Relaxed surfaces of Ba3CaO4 (Amm2)

Miller indices refer to the conventional cell with roughly a = 5.3 Å, b = 7.8 Å, c = 7.8 Å. A slab's termination, or an adsorbate's site, needn't be the most stable one. Unless it was free, the lattice is the bulk crystal's, which may come from another functional.

A (100) slab (12 Ba, 4 Ca and 16 O atoms), relaxed in r2SCAN with the first 16 atoms held:
32
Lattice="5.49 5.4954 0 -5.5008 5.4954 0 0 0 23.7758" pbc="T T F"
Ba 0.003 0.003 9.243
Ca 2.597 2.599 9.243
O 0.37 2.796 9.243
Ba -0.003 5.498 9.243
O -2.705 5.868 9.243
O 2.79 5.868 9.243
Ca 2.591 8.095 9.243
O 0.365 8.291 9.243
Ba -0.021 2.728 11.901
O -2.721 2.777 11.901
O 2.774 2.777 11.901
Ba -2.773 5.477 11.901
O -0.027 5.473 11.901
Ba 2.722 5.477 11.901
O 5.468 5.473 11.901
Ba -0.027 8.223 11.901
O -5.382 5.565 6.621
Ba -2.722 5.554 6.631
O 0.112 5.563 6.621
Ba 2.773 5.554 6.632
Ba 0.03 2.8 6.671
Ba 0.024 8.295 6.671
O -2.607 2.867 6.998
O -2.612 8.364 6.998
Ca 2.601 2.643 14.246
Ca 2.64 8.092 14.246
O 0.409 2.846 14.428
O -2.618 5.937 14.448
O 2.889 5.879 14.449
O 0.461 8.332 14.426
Ba 0.043 0.05 14.659
Ba 0.009 5.572 14.66

A (100) slab (12 Ba, 4 Ca and 16 O atoms), relaxed in r2SCAN with the first 8 atoms held:
32
Lattice="5.49 5.4954 0 -5.5008 5.4954 0 0 0 23.7758" pbc="T T F"
Ba 0.043 0.05 6.619
Ba 0.009 5.572 6.619
O -2.618 5.937 6.83
O 2.889 5.879 6.829
O 0.409 2.846 6.851
O 0.461 8.332 6.852
Ca 2.601 2.643 7.032
Ca 2.64 8.092 7.033
O -5.477 5.511 9.22
O 0.013 5.514 9.219
O -2.706 2.762 9.392
Ba -0.02 2.761 9.394
Ba -2.759 5.479 9.361
Ba 2.736 5.473 9.37
O -2.719 8.265 9.392
Ba -0.02 8.256 9.385
Ba 0.005 0.043 11.997
Ba 0.001 5.537 11.997
Ca -2.863 8.123 12.044
Ca 2.625 8.132 12.044
O 0.368 2.798 12.114
O -2.699 5.797 12.089
O 2.797 5.811 12.092
O 0.351 8.293 12.11
O -2.591 2.853 14.284
O -2.597 8.346 14.283
Ba 0.056 2.808 14.637
Ba -2.709 5.546 14.643
O -5.394 5.559 14.59
O 0.1 5.56 14.59
Ba 2.786 5.558 14.642
Ba 0.039 8.304 14.637

A (100) slab with H2O added as an adsorbate (12 Ba, 4 Ca, 2 H and 17 O atoms), relaxed in r2SCAN with the first 8 atoms held:
35
Lattice="5.49 5.4954 0 -5.5008 5.4954 0 0 0 23.7758" pbc="T T F"
Ba 0.043 0.05 6.619
Ba 0.009 5.572 6.619
O -2.618 5.937 6.83
O 2.889 5.879 6.829
O 0.409 2.846 6.851
O 0.461 8.332 6.852
Ca 2.601 2.643 7.032
Ca 2.64 8.092 7.033
O -5.482 5.51 9.229
O 0.007 5.515 9.256
O -2.699 2.77 9.381
Ba -0.007 2.756 9.404
Ba -2.761 5.49 9.374
Ba 2.737 5.47 9.373
O -2.702 8.272 9.355
Ba -0.019 8.261 9.383
Ba -0.024 0.03 11.983
Ba 0.01 5.528 11.975
Ca 2.6 8.123 12.035
O 0.42 2.791 12.111
O -2.695 5.804 12.093
O 2.776 5.803 12.091
Ca -2.81 8.141 12.099
O 0.317 8.267 12.129
O -2.501 2.904 14.208
O -2.598 8.336 14.339
O 0.047 0.061 14.6
Ba 0.117 2.737 14.627
Ba -2.779 5.503 14.643
O -0.056 5.46 14.613
Ba 2.865 5.658 14.768
Ba 0.048 8.376 14.758
H 0.232 5.758 15.517
O 1.105 6.653 16.594
H 1.036 6.608 17.548

A (100) slab with H2O added as an adsorbate (12 Ba, 4 Ca, 2 H and 17 O atoms), relaxed in r2SCAN with the first 8 atoms held:
35
Lattice="5.49 5.4954 0 -5.5008 5.4954 0 0 0 23.7758" pbc="T T F"
O -5.382 5.565 6.619
Ba -2.722 5.554 6.629
O 0.112 5.563 6.619
Ba 2.773 5.554 6.63
Ba 0.03 2.8 6.668
Ba 0.024 8.295 6.668
O -2.607 2.867 6.996
O -2.612 8.364 6.996
Ca 2.637 2.668 9.211
O 0.366 2.808 9.169
O 2.791 5.742 9.164
O 0.334 8.284 9.185
Ba 0.023 0.052 9.266
Ba -0.063 5.535 9.272
O -2.735 5.84 9.26
Ca 2.633 8.108 9.258
O -2.575 2.746 11.668
Ba 2.715 5.471 11.834
Ba 0.011 2.784 11.851
Ba 0.042 8.292 11.853
O 2.759 2.815 12.025
Ba -2.79 5.537 12.063
O 5.422 5.513 12.141
O -0.104 5.631 12.076
Ca 3.094 7.874 14.178
O 0.992 8.366 14.239
O -0.124 3.136 14.427
Ca 2.193 3.097 14.416
O 2.711 5.539 14.42
O -2.997 6.11 14.649
Ba 0.024 5.943 14.732
Ba -0.101 10.528 14.811
H -2.659 6.496 15.473
O -1.69 8.181 15.978
H -1.734 8.404 16.91

A (100) slab with NH3 added as an adsorbate (12 Ba, 4 Ca, 3 H, 1 N and 16 O atoms), relaxed in r2SCAN with the first 8 atoms held:
36
Lattice="5.49 5.4954 0 -5.5008 5.4954 0 0 0 23.7758" pbc="T T F"
O -5.382 5.565 6.619
Ba -2.722 5.554 6.629
O 0.112 5.563 6.619
Ba 2.773 5.554 6.63
Ba 0.03 2.8 6.668
Ba 0.024 8.295 6.668
O -2.607 2.867 6.996
O -2.612 8.364 6.996
Ca 2.631 2.65 9.243
O 0.351 2.799 9.159
O -2.708 5.82 9.204
O 2.793 5.783 9.185
O 0.336 8.282 9.202
Ba 0.011 0.03 9.261
Ba -0.022 5.548 9.26
Ca 2.616 8.117 9.256
O -2.671 2.74 11.788
Ba -0.038 2.773 11.807
O 2.727 2.813 11.859
Ba -2.751 5.523 11.945
Ba 2.734 5.455 11.883
Ba 0.009 8.277 11.928
O -5.464 5.515 12.073
O 0.001 5.556 12.092
Ca 2.923 7.944 14.225
Ca 2.279 2.791 14.333
O -0.019 2.842 14.396
O -2.719 6.143 14.441
O 0.744 8.326 14.407
O 2.884 5.678 14.471
Ba -5.337 5.434 14.672
Ba -0.102 5.746 14.678
H 2.999 4.748 15.897
N 3.014 3.867 16.495
H -1.539 9.137 16.778
H 2.482 4.015 17.343

A (100) slab with NH3 added as an adsorbate (12 Ba, 4 Ca, 3 H, 1 N and 16 O atoms), relaxed in r2SCAN with the first 8 atoms held:
36
Lattice="5.49 5.4954 0 -5.5008 5.4954 0 0 0 23.7758" pbc="T T F"
Ba 0.043 0.05 6.619
Ba 0.009 5.572 6.619
O -2.618 5.937 6.83
O 2.889 5.879 6.829
O 0.409 2.846 6.851
O 0.461 8.332 6.852
Ca 2.601 2.643 7.032
Ca 2.64 8.092 7.033
O -5.477 5.504 9.219
O 0.011 5.513 9.232
O -2.702 2.755 9.383
Ba -0.021 2.758 9.392
Ba -2.754 5.475 9.362
Ba 2.733 5.466 9.367
Ba -0.017 8.247 9.392
O -2.717 8.26 9.382
Ba 0.017 0.026 11.98
Ca 2.606 2.65 12.04
Ba -0.004 5.516 12.024
Ca 2.668 8.086 12.044
O 0.335 2.788 12.103
O 2.802 5.744 12.099
O -2.693 5.821 12.087
O 0.405 8.28 12.102
O -2.573 2.843 14.281
O -2.574 8.335 14.27
Ba 2.812 5.531 14.642
O -5.407 5.552 14.582
Ba -2.709 5.552 14.626
O 0.082 5.614 14.648
Ba 0.065 8.316 14.623
Ba 0.057 2.742 14.692
H 0.103 5.098 16.361
N 0.123 4.505 17.234
H -0.734 4.664 17.752
H 0.868 4.832 17.839

A (100) slab with NH3 added as an adsorbate (12 Ba, 4 Ca, 3 H, 1 N and 16 O atoms), relaxed in r2SCAN with the first 8 atoms held:
36
Lattice="5.49 5.4954 0 -5.5008 5.4954 0 0 0 23.7758" pbc="T T F"
Ba 0.043 0.05 6.619
Ba 0.009 5.572 6.619
O -2.618 5.937 6.83
O 2.889 5.879 6.829
O 0.409 2.846 6.851
O 0.461 8.332 6.852
Ca 2.601 2.643 7.032
Ca 2.64 8.092 7.033
O -5.476 5.512 9.224
O 0.014 5.517 9.216
O -2.699 2.766 9.387
Ba -0.006 2.759 9.4
Ba -2.754 5.479 9.36
Ba 2.744 5.47 9.375
O -2.707 8.263 9.376
Ba -0.016 8.259 9.383
Ba 0.014 0.054 12.009
Ba 0.013 5.526 11.986
Ca 2.596 8.164 12.028
O 0.443 2.8 12.11
O -2.69 5.75 12.096
O 2.8 5.843 12.082
Ca -2.797 8.091 12.067
O 0.306 8.294 12.12
O -2.565 2.858 14.248
O -2.564 8.346 14.307
O 0.02 0.124 14.614
Ba 0.085 2.829 14.62
O 0.047 5.578 14.586
Ba 2.795 5.576 14.625
Ba -2.657 5.519 14.683
Ba 0.082 8.281 14.669
H -5.135 5.319 16.299
N -4.744 4.948 17.21
H -4.397 5.724 17.764
H -0.018 10.058 17.754

A (100) slab with NH3 added as an adsorbate (12 Ba, 4 Ca, 3 H, 1 N and 16 O atoms), relaxed in r2SCAN with the first 8 atoms held:
36
Lattice="5.49 5.4954 0 -5.5008 5.4954 0 0 0 23.7758" pbc="T T F"
O -5.382 5.565 6.619
Ba -2.722 5.554 6.629
O 0.112 5.563 6.619
Ba 2.773 5.554 6.63
Ba 0.03 2.8 6.668
Ba 0.024 8.295 6.668
O -2.607 2.867 6.996
O -2.612 8.364 6.996
Ca 2.635 2.681 9.199
O 0.368 2.805 9.166
O 2.784 5.742 9.227
O -2.707 5.86 9.185
O 0.341 8.284 9.182
Ba 0.009 0.043 9.271
Ba -0.029 5.532 9.275
Ca 2.611 8.094 9.267
O -2.663 2.781 11.786
Ba -0.008 2.759 11.88
Ba -2.79 5.495 11.869
Ba 2.72 5.487 11.931
Ba -0.034 8.257 11.923
O 2.754 2.779 12.082
O -0.023 5.531 12.072
O 5.442 5.498 12.052
Ca -2.649 2.871 14.247
O 0.65 8.354 14.333
Ca 2.34 2.445 14.418
O 0.103 2.897 14.419
O -2.725 5.627 14.45
O 2.781 6.078 14.561
Ba -0.059 5.652 14.701
Ba 0.058 10.819 14.758
H 2.966 5.345 15.189
N 3.44 3.765 16.064
H -1.209 8.776 16.358
H 2.947 3.95 16.936

A (100) slab with NH3 added as an adsorbate (12 Ba, 4 Ca, 3 H, 1 N and 16 O atoms), relaxed in r2SCAN with the first 8 atoms held:
36
Lattice="5.49 5.4954 0 -5.5008 5.4954 0 0 0 23.7758" pbc="T T F"
O -5.382 5.565 6.619
Ba -2.722 5.554 6.629
O 0.112 5.563 6.619
Ba 2.773 5.554 6.63
Ba 0.03 2.8 6.668
Ba 0.024 8.295 6.668
O -2.607 2.867 6.996
O -2.612 8.364 6.996
Ca 2.635 2.679 9.203
O 0.369 2.804 9.163
O 2.785 5.744 9.224
O -2.707 5.858 9.185
O 0.341 8.286 9.184
Ba 0.01 0.042 9.272
Ba -0.029 5.535 9.275
Ca 2.611 8.097 9.266
O -2.656 2.776 11.784
Ba -0.01 2.764 11.871
Ba -2.788 5.499 11.878
Ba 2.724 5.484 11.927
Ba -0.03 8.26 11.927
O 2.749 2.784 12.063
O -0.014 5.539 12.068
O 5.455 5.496 12.056
Ca -2.616 2.839 14.244
O 0.679 8.34 14.339
Ca 2.312 2.466 14.413
O 0.069 2.909 14.413
O -2.724 5.68 14.451
O 2.802 6.057 14.552
Ba -0.064 5.683 14.706
Ba 0.075 10.806 14.769
H 2.976 5.326 15.187
N 3.456 3.747 16.066
H -1.199 8.714 16.291
H 3.013 3.892 16.971

A (100) slab (12 Ba, 4 Ca and 16 O atoms), relaxed in r2SCAN with the first 8 atoms held:
32
Lattice="5.49 5.4954 0 -5.5008 5.4954 0 0 0 23.7758" pbc="T T F"
O -5.382 5.565 6.619
Ba -2.722 5.554 6.629
O 0.112 5.563 6.619
Ba 2.773 5.554 6.63
Ba 0.03 2.8 6.668
Ba 0.024 8.295 6.668
O -2.607 2.867 6.996
O -2.612 8.364 6.996
Ca 2.628 2.64 9.249
O 0.343 2.8 9.156
O -2.709 5.803 9.221
O 2.801 5.791 9.166
Ca 2.621 8.129 9.25
O 0.337 8.281 9.209
Ba 0.024 0.024 9.262
Ba -0.029 5.555 9.26
O -2.671 2.713 11.782
Ba -0.057 2.779 11.788
O 2.704 2.824 11.806
Ba 2.738 5.453 11.823
Ba 0.034 8.282 11.944
Ba -2.743 5.549 12
O -5.444 5.522 12.089
O 0.005 5.564 12.097
Ca 2.263 2.978 14.235
Ca 2.97 7.781 14.22
O -0.071 2.844 14.389
O 2.886 5.422 14.425
O 0.844 8.306 14.407
O -2.676 6.344 14.466
Ba -5.307 5.413 14.695
Ba -0.121 5.769 14.705

A (011) slab (9 Ba, 3 Ca and 12 O atoms), relaxed in r2SCAN with the first 8 atoms held:
24
Lattice="5.3172 0 0 0 5.4954 0 0 0 29.6088" pbc="T T F"
Ba 0 0.008 13.42
O 2.659 0.033 13.395
Ba 2.659 2.779 13.399
O 0 2.711 13.79
Ca 0 2.91 16.017
Ba 2.659 0.032 16.145
O 2.659 2.732 16.195
O 0 5.136 16.213
Ba 2.659 2.734 7.97
Ba 0 5.472 7.95
O 2.659 5.47 8.003
O 0 2.656 8.339
Ca 0 2.899 10.522
O 2.659 2.74 10.556
O 0 5.151 10.561
Ba 2.659 0.026 10.69
Ba 0 0.047 18.926
O 2.659 0.041 18.901
Ba 2.659 2.796 18.913
O 0 2.742 19.095
Ca 0 2.917 21.352
O 2.659 2.697 21.509
O 0 5.125 21.492
Ba 2.659 0.008 21.76

A (100) slab (9 Ba, 3 Ca and 12 O atoms), relaxed in r2SCAN with the first 8 atoms held:
24
Lattice="5.4954 0 0 -0.0054 5.4954 0 0 0 29.093" pbc="T T F"
Ba 5.474 2.728 13.217
O 2.774 2.777 13.217
Ba 2.722 5.477 13.217
O 5.468 5.473 13.217
Ba 0.003 0.003 15.876
O 2.796 0.373 15.876
Ca 2.597 2.599 15.876
O 0.37 2.796 15.876
Ba 2.773 0.032 7.948
O 0.055 0.055 7.941
Ba 0.029 2.773 7.948
O 2.852 2.855 8.322
O 2.762 0.309 10.51
O 0.306 2.762 10.51
Ca 2.606 2.609 10.563
Ba 5.478 5.484 10.556
O 2.744 2.747 18.459
Ba 5.441 2.724 18.522
Ba 2.719 5.444 18.522
O 5.484 5.489 18.677
Ca 2.598 2.6 20.848
O 2.845 0.42 21.044
O 0.417 2.846 21.044
Ba 0.041 0.041 21.308

A (122) slab (15 Ba, 5 Ca and 20 O atoms), relaxed in r2SCAN with the first 12 atoms held:
40
Lattice="5.4954 0 0 0.0054 11.9704 0 0 0 28.0458" pbc="T T F"
Ca 2.597 3.531 12.648
O 0.37 3.44 12.823
Ba 5.498 9.446 12.782
O 2.796 9.276 13.111
O 2.774 5.811 14.027
Ba 5.474 5.833 13.982
Ba 2.728 11.818 13.984
O 5.473 11.82 13.981
Ca 2.597 8.254 15.089
Ba 5.492 2.2 15.223
O 0.37 8.164 15.264
O 2.79 2.03 15.552
Ba 5.482 0.178 7.921
O 2.909 0.123 8.262
O 0.021 2.31 9.1
Ba 5.456 8.511 9.075
Ba 2.749 2.452 9.158
O 2.953 8.735 9.474
Ca 2.654 10.829 10.048
O 0.283 10.802 10.109
Ba 0.004 4.62 10.483
O 2.85 4.553 10.728
O 0.039 7.158 11.102
Ba 2.756 7.139 11.485
Ba 5.478 1.082 11.62
O 2.774 1.305 11.578
O 5.408 4.633 16.155
Ba 2.723 4.546 16.397
O 2.772 10.269 16.522
Ba 5.491 10.47 16.627
O 0.394 0.993 17.522
Ca 2.599 1.082 17.496
Ba 0.014 6.677 17.944
O 2.798 6.594 18.251
O 5.265 9.099 18.727
O 2.847 2.96 18.831
Ba 2.769 9.087 18.871
Ba 5.43 2.658 19.334
Ca 2.582 4.994 19.787
O 0.429 4.969 19.88

A (013) slab (15 Ba, 5 Ca and 20 O atoms), relaxed in r2SCAN with the first 12 atoms held:
40
Lattice="5.3172 0 0 0 12.2929 0 0 0 28.1485" pbc="T T F"
Ca 0 1.301 12.64
Ba 2.659 7.39 12.813
O 2.659 1.221 12.879
O 0 7.505 13.194
O 2.659 4.933 14.038
Ba 2.659 11.077 14.041
Ba 0 4.922 14.071
O 0 10.758 14.277
Ca 0 8.678 15.097
Ba 2.659 2.475 15.27
O 2.659 8.598 15.335
O 0 2.589 15.651
Ba 2.659 4.668 7.976
O 0 4.696 8.351
O 2.659 2.486 9.13
Ba 2.659 8.372 9.108
Ba 0 2.305 9.171
O 0 8.138 9.535
Ca 0 6.037 10.102
O 2.659 6.026 10.158
Ba 2.659 0.067 10.522
O 0 0.137 10.808
O 2.659 9.784 11.079
Ba 0 9.774 11.577
O 0 3.353 11.651
Ba 2.659 3.706 11.678
O 2.659 12.283 16.137
Ba 0 0.09 16.558
Ba 2.659 6.154 16.762
O 0 5.919 16.918
Ca 0 3.613 17.583
O 2.659 3.604 17.613
Ba 2.659 10.066 17.952
O 0 10.14 18.342
O 2.659 7.644 18.812
O 0 1.521 18.932
Ba 0 7.58 19.042
Ba 2.659 1.896 19.463
Ca 0 11.749 19.866
O 2.659 11.789 19.918

A (122) slab (15 Ba, 5 Ca and 20 O atoms), relaxed in r2SCAN with the first 16 atoms held:
40
Lattice="5.4954 0 0 0.0054 11.9704 0 0 0 27.1355" pbc="T T F"
Ca 2.591 1.008 11.449
O 0.365 0.917 11.624
Ba 5.492 6.924 11.583
O 2.79 6.754 11.912
O 2.769 3.288 12.828
Ba 5.469 3.311 12.784
Ba 2.722 9.295 12.785
O 5.468 9.297 12.782
Ca 2.591 5.731 13.89
Ba 5.492 11.647 14.024
O 0.365 5.641 14.065
O 2.79 11.477 14.353
Ba 2.717 2.049 15.226
O 5.463 2.05 15.223
Ba 5.469 8.034 15.225
O 2.769 8.012 15.269
Ba 0.06 6.209 7.899
Ba 2.753 11.769 7.931
O 0.166 11.952 8.053
O 3.028 6.332 8.359
Ba 0.013 2.118 9.222
O 2.812 1.843 9.441
O 0.449 8.103 9.37
Ca 2.66 8.084 9.569
O 0.121 4.701 9.917
O 2.823 10.406 10.098
Ba 2.791 4.551 10.235
Ba 0.017 10.515 10.24
O 0.3 10.404 16.518
Ca 2.619 10.517 16.55
Ba 0.005 4.512 16.685
O 2.827 4.272 16.784
O 2.738 0.9 17.544
Ba 2.738 6.931 17.642
O 0.008 7.084 17.646
Ba 5.403 0.799 17.67
O 2.947 9.279 18.411
Ca 2.576 2.895 18.535
O 0.42 2.998 18.65
Ba 5.48 9.232 18.789

A (031) slab (15 Ba, 5 Ca and 20 O atoms), relaxed in r2SCAN with the first 16 atoms held:
40
Lattice="5.3172 0 0 0 12.2832 0 0 0 27.2993" pbc="T T F"
Ca 0 6.344 11.645
Ba 2.659 0.03 11.704
O 2.659 6.106 11.725
O 0 12.077 12.024
O 0 8.248 12.817
Ba 0 2.458 12.942
O 2.659 2.491 12.931
Ba 2.659 8.628 12.931
Ca 0 11.259 14.104
Ba 2.659 4.945 14.162
O 2.659 11.02 14.183
O 0 4.709 14.482
O 0 0.879 15.276
Ba 2.659 1.26 15.39
Ba 0 7.372 15.4
O 2.659 7.405 15.39
Ba 2.659 11.453 8.008
Ba 0 4.92 8.054
O 2.659 5.141 8.185
O 0 11.553 8.433
Ba 2.659 7.314 9.337
O 2.659 1.146 9.423
Ca 0 1.123 9.57
O 0 7.01 9.557
O 0 3.342 10.135
O 2.659 9.985 10.116
Ba 2.659 3.651 10.353
Ba 0 9.823 10.356
O 2.659 3.716 16.698
Ca 0 3.935 16.749
Ba 2.659 9.912 16.805
O 0 9.618 16.992
Ba 0 0.077 17.821
O 2.659 0.301 17.822
O 0 6.234 17.755
Ba 2.659 6.132 17.895
O 0 2.504 18.474
Ca 0 8.287 18.729
O 2.659 8.384 18.845
Ba 2.659 2.495 18.921
